Relaxed structures: In0.5625Ga0.4375As/Al0.5625Ga0.4375As0.125Sb0.875 on InP(001)

Each layer is strained to the substrate's lattice, and an alloy is one quasirandom cell.

Bulk Al0.5625Ga0.4375As0.125Sb0.875, strained in its (001) plane (9 Al, 2 As, 7 Ga and 14 Sb atoms), relaxed in r2SCAN+rVV10:
32
Lattice="8.3226 0 0 0 8.3226 0 0 0 12.5216" pbc="T T T"
Al 4.149 4.043 0.669
Al 4.06 0.101 0.775
Ga 0.006 4.16 0.774
Al 0.118 0.011 0.883
As 2.114 0.033 2.331
Sb 6.223 0.011 2.313
Sb 2.099 4.149 2.314
Sb 6.218 4.149 2.296
Ga 2.081 2.011 3.83
Al 2.096 6.348 3.799
Al 6.247 2.086 3.906
Al 6.232 6.235 3.895
Sb 0.028 2.064 5.454
Sb 4.137 2.07 5.45
Sb 0.027 6.247 5.465
Sb 4.138 6.249 5.462
Ga 0.023 4.135 7.049
Ga 4.14 4.154 7.023
Al 0.005 0.013 7.077
Al 4.154 0.002 7.055
Sb 6.227 0.026 8.647
Sb 2.098 4.139 8.637
Sb 6.225 4.135 8.62
Sb 2.092 0.02 8.663
Ga 2.078 6.232 10.176
Al 6.238 6.248 10.198
Ga 2.163 2.087 10.262
Ga 6.15 2.073 10.275
As 4.141 2.05 11.749
Sb 0.01 2.067 11.763
Sb 0.022 6.265 11.771
Sb 4.134 6.257 11.765

A superlattice of the two layers (15 Al, 27 As, 20 Ga, 13 In and 21 Sb atoms), relaxed in r2SCAN:
96
Lattice="8.3226 0 0 0 8.3226 0 0 0 36.4931" pbc="T T T"
In 0.014 4.2 0.7
Ga 4.153 4.18 0.749
In 8.3 8.278 0.821
In 4.182 8.304 0.85
As 2.165 4.249 2.191
As 6.167 4.167 2.213
As 6.249 0.003 2.445
As 2.072 8.224 2.377
In 2.088 2.136 3.749
Ga 6.234 2.155 3.704
Ga 2.096 6.175 3.709
Ga 6.23 6.175 3.696
As 4.169 6.142 5.076
As 8.318 6.128 5.057
As 4.281 2.181 5.186
As 8.204 2.188 5.176
Ga 4.2 4.198 6.581
Ga 8.286 4.198 6.582
In 4.203 8.287 6.59
In 8.278 8.283 6.597
As 2.085 4.167 7.889
As 6.241 4.266 8.008
As 2.092 0.01 8.102
As 6.226 8.22 8.222
In 6.225 2.145 9.584
In 2.108 2.159 9.582
In 2.107 6.179 9.572
Ga 6.228 6.177 9.567
As 8.215 6.199 10.986
As 0.003 2.105 11.116
As 4.28 6.12 11.077
As 4.17 2.21 11.206
Ga 4.218 4.208 12.644
In 4.206 8.286 12.576
In 8.276 8.272 12.577
In 8.272 4.198 12.656
As 2.182 4.284 14.034
As 2.08 8.203 14.081
As 6.239 -0.001 14.222
As 6.147 4.165 14.212
In 2.101 2.095 15.48
Ga 2.1 6.231 15.522
Ga 6.22 2.068 15.589
Ga 6.222 6.256 15.583
As 0.026 6.24 16.916
As 4.221 2.051 17.032
As 8.262 2.077 16.982
As 4.133 6.268 16.957
Al 4.165 4.177 18.284
Ga 8.316 4.173 18.298
Al 0.08 8.307 18.34
Al 4.076 8.303 18.396
As 2.062 8.321 19.846
Sb 2.074 4.162 19.863
Sb 6.243 4.189 19.879
Sb 6.257 8.289 19.882
Ga 2.072 1.989 21.343
Al 6.245 2.079 21.426
Al 2.055 6.35 21.356
Al 6.264 6.238 21.506
Sb 0.024 2.057 22.985
Sb 4.131 2.064 22.974
Sb 4.12 6.252 23.001
Sb 0.039 6.244 23.072
Al 0.005 0.029 24.641
Al 4.147 0.004 24.598
Ga 0.023 4.11 24.609
Ga 4.128 4.151 24.561
Sb 2.094 0.024 26.218
Sb 6.22 0.029 26.197
Sb 2.096 4.135 26.194
Sb 6.218 4.133 26.166
Ga 2.073 6.233 27.733
Al 6.244 6.248 27.747
Ga 2.159 2.086 27.817
Ga 6.149 2.076 27.826
Sb 0.009 2.065 29.325
As 4.139 2.056 29.288
Sb 0.019 6.271 29.341
Sb 4.138 6.254 29.312
Al 4.149 4.037 30.736
Al 4.063 0.111 30.825
Ga 0.008 4.157 30.865
Al 0.117 0.019 30.985
As 2.145 0.046 32.404
Sb 6.196 0.034 32.388
Sb 2.113 4.146 32.396
Sb 6.207 4.13 32.371
Ga 2.116 2.011 33.932
Al 6.187 6.238 33.93
Al 2.147 6.36 33.863
Al 6.223 2.088 34.017
Sb 0.016 6.289 35.395
Sb 0.036 2.033 35.503
Sb 4.14 2.131 35.612
Sb 4.154 6.194 35.57
